Relaxed crystal structures

TiMnGa (P63/mmc), relaxed in PBE:
{"group": "P6_3/mmc", "cell": {"a": 4.338, "c": 5.382}, "sites": [["Ti", "2a", 0, 0, 0], ["Mn", "2c", "1/3", "2/3", 0.25], ["Ga", "2d", "1/3", "2/3", 0.75]]}
